Relaxed structures: Fm-3m Ir(110) on Pm-3n Nb3Au(110)

4 cells of Ir(110) on 1 of Nb3Au(110), with [1-10] along [001]; the film is strained by −4.0% and −4.0% in the plane and +3.2% along its normal. The learned potential PET-MAD placed the film on the substrate, for up to three pairs of terminations. DFT then relaxed up to 6 Å on each side of the interface, with the rest of the substrate held and the rest of the film rigid, and the same atoms of each slab alone.

The interface (Au8Ir36Nb24), relaxed in r2SCAN+rVV10:
68
Lattice="5.2034 0 0 0 7.3587 0 0 0 40.32" pbc="T T F"
Nb 2.609 1.033 7.155
Nb 0.011 2.635 7.154
Au 2.607 3.74 7.818
Au 0.004 7.292 7.82
Nb 0.004 4.543 8.73
Nb 2.604 6.494 8.728
Nb 1.306 1.84 9.67
Nb 3.909 1.84 9.668
Nb 2.606 4.645 10.518
Nb 0.001 6.391 10.523
Au 2.602 0 11.481
Au 0.004 3.677 11.482
Nb 0 0.92 12.39
Nb 2.602 2.76 12.39
Nb 1.301 5.519 13.31
Nb 3.902 5.519 13.31
Nb 2.602 0.92 14.229
Nb 0 2.76 14.229
Au 0 0 15.149
Au 2.602 3.679 15.149
Nb 5.195 4.599 16.069
Nb 2.593 6.439 16.069
Nb 3.88 1.822 17.017
Nb 1.278 1.859 17.018
Nb 2.567 4.599 17.889
Nb 5.169 6.441 17.888
Au 5.16 3.723 18.799
Au 2.559 7.317 18.799
Nb 5.165 1.027 19.822
Nb 2.563 2.655 19.823
Nb 1.255 5.519 20.656
Nb 3.856 5.523 20.656
Ir 2.547 0.57 21.518
Ir 5.148 3.113 21.518
Ir 5.15 0.088 22.152
Ir 2.548 3.598 22.152
Ir 1.243 5.521 23.387
Ir 3.845 5.524 23.387
Ir 1.245 1.844 23.576
Ir 3.847 1.842 23.576
Ir 2.545 3.742 24.921
Ir 5.146 3.74 24.879
Ir 2.545 7.305 24.879
Ir 5.146 7.303 24.921
Ir 1.243 1.843 26.282
Ir 3.845 1.843 26.282
Ir 1.243 5.522 26.358
Ir 3.845 5.522 26.358
Ir 2.544 0.004 27.729
Ir 5.146 0.004 27.729
Ir 2.544 3.683 27.729
Ir 5.146 3.683 27.729
Ir 1.243 1.843 29.085
Ir 3.845 1.843 29.085
Ir 1.243 5.523 29.085
Ir 3.845 5.523 29.085
Ir 2.544 0.004 30.496
Ir 5.146 0.004 30.496
Ir 2.544 3.683 30.496
Ir 5.146 3.683 30.496
Ir 1.245 1.843 31.928
Ir 3.847 1.843 31.928
Ir 1.245 5.522 31.928
Ir 3.847 5.522 31.928
Ir 2.547 0.003 33.213
Ir 5.149 0.003 33.213
Ir 2.547 3.682 33.213
Ir 5.149 3.682 33.213

The strained slab of Fm-3m Ir(110) alone (Ir36), relaxed in r2SCAN+rVV10:
36
Lattice="5.2034 0 0 0 7.3587 0 0 0 24" pbc="T T F"
Ir 2.507 0.012 6.515
Ir 5.109 0.012 6.515
Ir 2.507 3.692 6.515
Ir 5.109 3.692 6.515
Ir 1.206 1.852 7.805
Ir 3.808 1.852 7.805
Ir 1.206 5.531 7.805
Ir 3.808 5.531 7.805
Ir 2.506 0.013 9.244
Ir 5.107 0.013 9.244
Ir 2.506 3.692 9.244
Ir 5.107 3.692 9.244
Ir 1.204 1.852 10.628
Ir 3.805 1.852 10.628
Ir 1.204 5.532 10.628
Ir 3.805 5.532 10.628
Ir 2.504 0.013 12.01
Ir 5.106 0.013 12.01
Ir 2.504 3.692 12.01
Ir 5.106 3.692 12.01
Ir 1.204 1.852 13.366
Ir 3.805 1.852 13.366
Ir 1.204 5.532 13.366
Ir 3.805 5.532 13.366
Ir 2.504 0.013 14.777
Ir 5.106 0.013 14.777
Ir 2.504 3.692 14.777
Ir 5.106 3.692 14.777
Ir 1.205 1.852 16.209
Ir 3.807 1.852 16.209
Ir 1.205 5.531 16.209
Ir 3.807 5.531 16.209
Ir 2.508 0.012 17.494
Ir 5.109 0.012 17.494
Ir 2.508 3.691 17.494
Ir 5.109 3.691 17.494

The interface (Au8Ir36Nb24), relaxed in r2SCAN+rVV10:
68
Lattice="5.2034 0 0 0 7.3587 0 0 0 40.32" pbc="T T F"
Nb 1.312 1.837 7.103
Nb 3.906 1.834 7.104
Nb 2.613 4.609 7.861
Nb 0.006 6.423 7.859
Au 0.01 3.734 8.598
Au 2.606 7.295 8.601
Nb 0.005 0.901 9.563
Nb 2.61 2.776 9.563
Nb 1.306 5.517 10.501
Nb 3.909 5.516 10.498
Nb 2.601 0.906 11.368
Nb 0.001 2.775 11.369
Au 0 0 12.324
Au 2.602 3.679 12.324
Nb 0 4.599 13.244
Nb 2.602 6.439 13.244
Nb 1.301 1.84 14.164
Nb 3.902 1.84 14.164
Nb 2.602 4.599 15.084
Nb 0 6.439 15.084
Au 2.601 0.004 16.011
Au 0 3.644 16.001
Nb 2.601 2.684 16.898
Nb 5.202 0.914 16.985
Nb 1.294 5.536 17.764
Nb 3.905 5.535 17.764
Nb 2.598 0.96 18.821
Nb 5.199 2.776 18.845
Au 2.597 3.701 19.499
Au 5.199 7.244 19.757
Nb 2.598 6.168 20.34
Ir 1.298 2.052 21.2
Ir 3.897 2.053 21.201
Nb 5.199 4.436 21.16
Ir 1.288 6.859 22.317
Ir 3.907 6.86 22.317
Ir 2.595 4.091 22.402
Ir 5.199 1.544 23.474
Ir 2.597 1.52 23.582
Ir 5.199 5.075 23.636
Ir 1.321 3.331 24.937
Ir 3.873 3.331 24.937
Ir 1.314 6.958 24.933
Ir 3.879 6.958 24.933
Ir 5.198 1.466 26.291
Ir 2.596 5.176 26.338
Ir 2.596 1.443 26.357
Ir 5.198 5.16 26.354
Ir 1.296 3.309 27.759
Ir 3.897 3.309 27.759
Ir 1.296 6.988 27.759
Ir 3.897 6.988 27.759
Ir 2.597 1.469 29.116
Ir 5.199 1.469 29.116
Ir 2.597 5.149 29.116
Ir 5.199 5.149 29.116
Ir 1.296 3.309 30.526
Ir 3.897 3.309 30.526
Ir 1.296 6.988 30.526
Ir 3.897 6.988 30.526
Ir 2.599 1.469 31.958
Ir 5.2 1.469 31.958
Ir 2.599 5.148 31.958
Ir 5.2 5.148 31.958
Ir 1.299 3.308 33.243
Ir 3.901 3.308 33.243
Ir 1.299 6.987 33.243
Ir 3.901 6.987 33.243
